Relaxed crystal structures

Na4CdO3 (Imm2), relaxed in r2SCAN+rVV10:
{"group": "Imm2", "cell": {"a": 3.708, "b": 11.744, "c": 5.442}, "sites": [["Cd", "2b", 0.5, 0, 0.25], ["O", "2a", 0, 0, 0.0219], ["O", "4d", 0, 0.3336, 0.9417], ["Na", "4d", 0, 0.1265, 0.6998], ["Na", "4d", 0, 0.1868, 0.1991]]}

K4CdO3 (Imm2), relaxed in r2SCAN+rVV10:
{"group": "Imm2", "cell": {"a": 3.981, "b": 13.29, "c": 6.123}, "sites": [["Cd", "2b", 0.5, 0, 0.25], ["O", "2a", 0, 0, 0.0541], ["O", "4d", 0, 0.3535, 0.9283], ["K", "4d", 0, 0.1139, 0.6903], ["K", "4d", 0, 0.1875, 0.1772]]}

Na4CdO3 (Cc), relaxed in r2SCAN+rVV10:
{"group": "Cc", "cell": {"a": 11.491, "b": 5.85, "c": 8.013, "beta": 112.02}, "sites": [["Na", "4a", 0, 0.1539, 0], ["Na", "4a", 0.0713, 0.2833, 0.6936], ["Na", "4a", 0.1516, 0.1598, 0.3915], ["Na", "4a", 0.258, 0.3543, 0.1006], ["Cd", "4a", 0.3884, 0.1426, 0.7798], ["O", "4a", 0.0677, 0.5007, 0.9411], ["O", "4a", 0.2104, 0.0026, 0.1744], ["O", "4a", 0.4428, 0.4779, 0.726]]}

Na6Cd2O2(O2)3 (R3m), relaxed in r2SCAN+rVV10:
{"group": "R3m", "cell": {"a": 3.611, "c": 53.704}, "sites": [["Na", "3a", 0, 0, 0.3333], ["Na", "3a", 0, 0, 0.7051], ["Na", "3a", 0, 0, 0.4105], ["Na", "3a", 0, 0, 0.1159], ["Na", "3a", 0, 0, 0.488], ["Na", "3a", 0, 0, 0.8609], ["Cd", "3a", 0, 0, 0.5703], ["Cd", "3a", 0, 0, 0.9572], ["O", "3a", 0, 0, 0.0244], ["O", "3a", 0, 0, 0.0532], ["O", "3a", 0, 0, 0.7685], ["O", "3a", 0, 0, 0.7974], ["O", "3a", 0, 0, 0.179], ["O", "3a", 0, 0, 0.2078], ["O", "3a", 0, 0, 0.9169], ["O", "3a", 0, 0, 0.6395]]}

Na6Cd2O2(O2)3 (P3m1), relaxed in r2SCAN+rVV10:
{"group": "P3m1", "cell": {"a": 3.646, "c": 18.257}, "sites": [["Na", "1b", "1/3", "2/3", 0.0038], ["Na", "1c", "2/3", "1/3", 0.117], ["Na", "1b", "1/3", "2/3", 0.2307], ["Na", "1a", 0, 0, 0.343], ["Na", "1b", "1/3", "2/3", 0.4574], ["Na", "1c", "2/3", "1/3", 0.5722], ["Cd", "1b", "1/3", "2/3", 0.6965], ["Cd", "1c", "2/3", "1/3", 0.8504], ["O", "1a", 0, 0, 0.0698], ["O", "1a", 0, 0, 0.1547], ["O", "1c", "2/3", "1/3", 0.2964], ["O", "1c", "2/3", "1/3", 0.3813], ["O", "1a", 0, 0, 0.5223], ["O", "1a", 0, 0, 0.6068], ["O", "1c", "2/3", "1/3", 0.7297], ["O", "1b", "1/3", "2/3", 0.8855]]}

Li6Cd2O2(O2)3 (R3m), relaxed in r2SCAN+rVV10:
{"group": "R3m", "cell": {"a": 3.213, "c": 52.241}, "sites": [["Li", "3a", 0, 0, 0.963], ["Li", "3a", 0, 0, 0.6723], ["Li", "3a", 0, 0, 0.3764], ["Li", "3a", 0, 0, 0.0801], ["Li", "3a", 0, 0, 0.449], ["Li", "3a", 0, 0, 0.8196], ["Cd", "3a", 0, 0, 0.534], ["Cd", "3a", 0, 0, 0.2547], ["O", "3a", 0, 0, -0.0017], ["O", "3a", 0, 0, 0.0267], ["O", "3a", 0, 0, 0.7362], ["O", "3a", 0, 0, 0.7655], ["O", "3a", 0, 0, 0.1416], ["O", "3a", 0, 0, 0.171], ["O", "3a", 0, 0, 0.8907], ["O", "3a", 0, 0, 0.6122]]}

Na4CdO3 (I-4m2), relaxed in r2SCAN+rVV10:
{"group": "I-4m2", "cell": {"a": 3.811, "c": 15.852}, "sites": [["Cd", "2a", 0, 0, 0], ["O", "4f", 0, 0.5, 0.0785], ["O", "2d", 0, 0.5, 0.75], ["Na", "4e", 0, 0, 0.178], ["Na", "4e", 0, 0, 0.3561]]}

Na6Cd2O2(O2)3 (P-6m2), relaxed in r2SCAN+rVV10:
{"group": "P-6m2", "cell": {"a": 3.579, "c": 17.825}, "sites": [["Na", "1c", "1/3", "2/3", 0], ["Na", "2g", 0, 0, 0.1165], ["Na", "2h", "1/3", "2/3", 0.3763], ["Na", "1f", "2/3", "1/3", 0.5], ["Cd", "2i", "2/3", "1/3", 0.2475], ["O", "2i", "2/3", "1/3", 0.0435], ["O", "2h", "1/3", "2/3", 0.1997], ["O", "2g", 0, 0, 0.3363], ["O", "2g", 0, 0, 0.4233]]}

Na6Cd2O2(O2)3 (R3m), relaxed in r2SCAN+rVV10:
{"group": "R3m", "cell": {"a": 3.583, "c": 53.13}, "sites": [["Na", "3a", 0, 0, 0.3082], ["Na", "3a", 0, 0, 0.6807], ["Na", "3a", 0, 0, 0.3865], ["Na", "3a", 0, 0, 0.0926], ["Na", "3a", 0, 0, 0.4663], ["Na", "3a", 0, 0, 0.1749], ["Cd", "3a", 0, 0, 0.5514], ["Cd", "3a", 0, 0, 0.9316], ["O", "3a", 0, 0, 0.0005], ["O", "3a", 0, 0, 0.0296], ["O", "3a", 0, 0, 0.7457], ["O", "3a", 0, 0, 0.7749], ["O", "3a", 0, 0, 0.8266], ["O", "3a", 0, 0, 0.8558], ["O", "3a", 0, 0, 0.2341], ["O", "3a", 0, 0, 0.615]]}

Na6Cd2O2(O2)3 (R3m), relaxed in r2SCAN:
{"group": "R3m", "cell": {"a": 3.624, "c": 54.124}, "sites": [["Na", "3a", 0, 0, 0.3333], ["Na", "3a", 0, 0, 0.7051], ["Na", "3a", 0, 0, 0.4106], ["Na", "3a", 0, 0, 0.116], ["Na", "3a", 0, 0, 0.4881], ["Na", "3a", 0, 0, 0.8611], ["Cd", "3a", 0, 0, 0.5704], ["Cd", "3a", 0, 0, 0.9572], ["O", "3a", 0, 0, 0.0246], ["O", "3a", 0, 0, 0.0532], ["O", "3a", 0, 0, 0.7687], ["O", "3a", 0, 0, 0.7973], ["O", "3a", 0, 0, 0.1793], ["O", "3a", 0, 0, 0.2079], ["O", "3a", 0, 0, 0.9169], ["O", "3a", 0, 0, 0.6393]]}

Na4CdO3 (P21/c), relaxed in r2SCAN+rVV10:
{"group": "P2_1/c", "cell": {"a": 7.538, "b": 5.441, "c": 11.802, "beta": 108.64}, "sites": [["Cd", "4e", 0.1558, 0.7322, 0.8344], ["O", "4e", 0.9133, -0.0311, 0.8269], ["O", "4e", 0.2472, 0.5513, 1.0117], ["O", "4e", 0.4251, 0.9137, 0.8364], ["Na", "4e", 0.9744, 0.7464, 0.0313], ["Na", "4e", 0.5551, 0.7454, 0.0223], ["Na", "4e", 0.3428, 0.6735, 0.6629], ["Na", "4e", 0.3062, 0.1767, 0.6851]]}

Na4CdO3 (P-1), relaxed in r2SCAN+rVV10:
{"group": "P-1", "cell": {"a": 6.562, "b": 5.447, "c": 7.58, "alpha": 89.37, "beta": 75.52, "gamma": 64.47}, "sites": [["Cd", "2i", 0.1905, 0.9163, 0.8224], ["O", "2i", 0.1739, 0.0926, 0.089], ["O", "2i", 0.5219, 0.5403, 0.7434], ["O", "2i", 0.1689, 0.1422, 0.5743], ["Na", "2i", 0.5695, 0.7099, 0.0257], ["Na", "2i", 0.5537, 0.7197, 0.463], ["Na", "2i", 0.8198, 0.1273, 0.6573], ["Na", "2i", 0.8839, 0.5903, 0.6895]]}
